Relaxed point defects in Ca7Ge2S6 (R-3m)

Each is one defect in a periodic cell, named by the atoms that it adds and removes. Nearby atoms may have rearranged, and its site needn't be the most stable one. Unless it was free, the lattice is the bulk crystal's, which may come from another functional.

One S vacancy (Ca98Ge28S83), relaxed in r2SCAN+rVV10:
209
Lattice="9.9969 3.463 0 1.9994 10.3891 0 1.9994 1.1543 49.8029" pbc="T T T"
Ca 0.001 0.001 -0.002
Ca 1.999 3.463 -0.004
Ca 5.997 3.463 -0.002
Ca 3.998 6.928 -0.004
Ca 7.996 6.924 -0.005
Ca 6 10.389 -0.005
Ca 9.997 10.388 -0.002
Ge 3.999 2.309 2.046
Ge 1.999 5.772 2.046
Ge 5.998 5.772 2.045
Ge 9.997 5.771 2.046
Ge 3.999 9.235 2.045
Ge 7.998 9.234 2.045
Ge 9.997 12.698 2.045
Ge 1.999 3.463 3.144
Ge 5.998 3.463 3.145
Ge 3.999 6.926 3.144
Ge 7.997 6.926 3.144
Ge 5.998 10.389 3.144
Ge 9.996 10.389 3.145
Ge 11.996 13.852 3.145
Ca 3.999 2.309 5.215
Ca 1.999 5.772 5.215
Ca 5.998 5.772 5.215
Ca 9.997 5.772 5.215
Ca 3.999 9.234 5.215
Ca 7.997 9.235 5.215
Ca 9.997 12.698 5.215
S 1.999 1.154 6.833
S 3.999 4.617 6.833
S 7.998 4.617 6.834
S 1.999 8.08 6.834
S 5.998 8.08 6.833
S 9.997 8.08 6.833
S 7.997 11.543 6.834
Ca 1.999 3.463 8.484
Ca 5.998 3.463 8.484
Ca 3.999 6.926 8.484
Ca 7.997 6.926 8.484
Ca 5.998 10.389 8.484
Ca 9.997 10.389 8.484
Ca 11.996 13.852 8.484
S 3.999 2.309 10.12
S 1.999 5.772 10.12
S 5.998 5.772 10.12
S 9.997 5.772 10.12
S 3.999 9.235 10.12
S 7.997 9.235 10.12
S 9.997 12.698 10.12
Ca 1.999 1.154 11.767
Ca 3.999 4.617 11.767
Ca 7.997 4.617 11.767
Ca 1.999 8.08 11.767
Ca 5.998 8.08 11.767
Ca 9.997 8.08 11.767
Ca 7.997 11.543 11.767
S 1.999 3.463 13.406
S 5.998 3.463 13.406
S 3.999 6.926 13.406
S 7.997 6.926 13.406
S 5.998 10.389 13.406
S 9.997 10.389 13.406
S 11.996 13.852 13.406
Ca 3.999 2.309 15.051
Ca 1.999 5.772 15.051
Ca 5.998 5.772 15.051
Ca 9.997 5.772 15.051
Ca 3.999 9.235 15.051
Ca 7.997 9.235 15.051
Ca 9.997 12.698 15.051
S 1.999 1.154 16.691
S 3.999 4.617 16.691
S 7.997 4.617 16.691
S 5.998 8.08 16.691
S 9.997 8.08 16.691
S 7.997 11.543 16.691
S 11.996 11.543 16.691
Ca 1.999 3.463 18.335
Ca 5.998 3.463 18.335
Ca 3.999 6.926 18.335
Ca 7.997 6.926 18.335
Ca 5.998 10.389 18.335
Ca 9.997 10.389 18.335
Ca 11.996 13.852 18.335
S 3.999 2.309 19.977
S 1.999 5.772 19.977
S 5.998 5.772 19.977
S 9.997 5.772 19.977
S 3.999 9.235 19.977
S 7.997 9.235 19.977
S 9.997 12.698 19.977
Ca 1.999 1.154 21.62
Ca 3.999 4.617 21.62
Ca 7.997 4.617 21.62
Ca 5.998 8.08 21.62
Ca 9.997 8.08 21.62
Ca 7.998 11.543 21.62
Ca 11.996 11.543 21.62
S 1.999 3.463 23.262
S 5.998 3.463 23.262
S 3.999 6.926 23.262
S 7.998 6.926 23.262
S 5.998 10.389 23.262
S 9.997 10.389 23.262
S 11.996 13.852 23.262
Ca 3.999 2.309 24.904
Ca 1.999 5.772 24.904
Ca 5.998 5.772 24.904
Ca 9.997 5.772 24.904
Ca 3.999 9.235 24.904
Ca 7.998 9.235 24.904
Ca 9.997 12.698 24.904
S 1.999 1.154 26.547
S 3.999 4.617 26.547
S 7.997 4.617 26.547
S 5.998 8.08 26.547
S 9.997 8.08 26.547
S 7.998 11.543 26.547
S 11.996 11.543 26.547
Ca 1.999 3.463 28.188
Ca 5.998 3.463 28.188
Ca 3.999 6.926 28.188
Ca 7.998 6.926 28.188
Ca 5.998 10.389 28.188
Ca 9.997 10.389 28.188
Ca 11.996 13.852 28.188
S 3.999 2.309 29.832
S 5.998 5.772 29.832
S 9.997 5.772 29.832
S 3.999 9.235 29.832
S 7.998 9.235 29.832
S 11.996 9.235 29.832
S 9.997 12.698 29.832
Ca 1.999 1.154 31.471
Ca 3.999 4.617 31.471
Ca 7.998 4.617 31.471
Ca 5.998 8.08 31.471
Ca 9.997 8.08 31.471
Ca 7.998 11.543 31.471
Ca 11.996 11.543 31.471
S 1.999 3.463 33.117
S 5.998 3.463 33.117
S 3.999 6.926 33.117
S 7.998 6.926 33.117
S 5.998 10.389 33.117
S 9.997 10.389 33.117
S 11.996 13.852 33.117
Ca 3.999 2.309 34.754
Ca 5.998 5.771 34.754
Ca 9.997 5.772 34.755
Ca 3.999 9.235 34.755
Ca 7.998 9.235 34.754
Ca 11.997 9.235 34.754
Ca 9.997 12.698 34.755
S 1.999 1.155 36.403
S 3.999 4.617 36.403
S 7.998 4.617 36.403
S 5.998 8.08 36.402
S 9.997 8.081 36.402
S 7.997 11.544 36.402
S 11.997 11.544 36.403
Ca 5.998 3.462 38.037
Ca 4 6.927 38.037
Ca 7.998 6.927 38.037
Ca 11.995 6.927 38.037
Ca 5.998 10.388 38.037
Ca 9.996 10.39 38.037
Ca 11.996 13.852 38.039
S 3.994 2.307 39.687
S 6.002 5.769 39.687
S 9.997 5.769 39.69
S 3.997 9.236 39.69
S 7.998 9.235 39.684
S 11.997 9.24 39.687
S 9.999 12.699 39.69
Ca 2.002 1.157 41.316
Ca 3.999 4.618 41.321
Ca 7.994 4.619 41.316
Ca 5.999 8.081 41.319
Ca 9.996 8.08 41.319
Ca 7.998 11.543 41.319
Ca 11.997 11.54 41.316
S 6.002 3.462 42.966
S 3.997 6.93 42.966
S 8.001 6.922 42.966
S 11.994 6.923 42.966
S 5.992 10.389 42.965
S 9.999 10.394 42.966
Ca 3.995 2.308 44.585
Ca 6.001 5.769 44.585
Ca 9.997 5.765 44.58
Ca 3.993 9.238 44.58
Ca 7.998 9.235 44.583
Ca 11.998 9.238 44.585
Ca 10.002 12.701 44.581
Ge 1.996 1.153 46.647
Ge 8.001 4.615 46.647
Ge 5.994 8.084 46.647
Ge 9.996 8.075 46.647
Ge 8.003 11.545 46.647
Ge 11.996 11.547 46.647
Ge 3.999 4.617 46.653
Ge 4.002 2.307 47.748
Ge 5.998 5.776 47.748
Ge 9.996 5.769 47.746
Ge 3.997 9.237 47.746
Ge 7.997 9.235 47.743
Ge 11.993 9.232 47.748
Ge 10 12.699 47.746
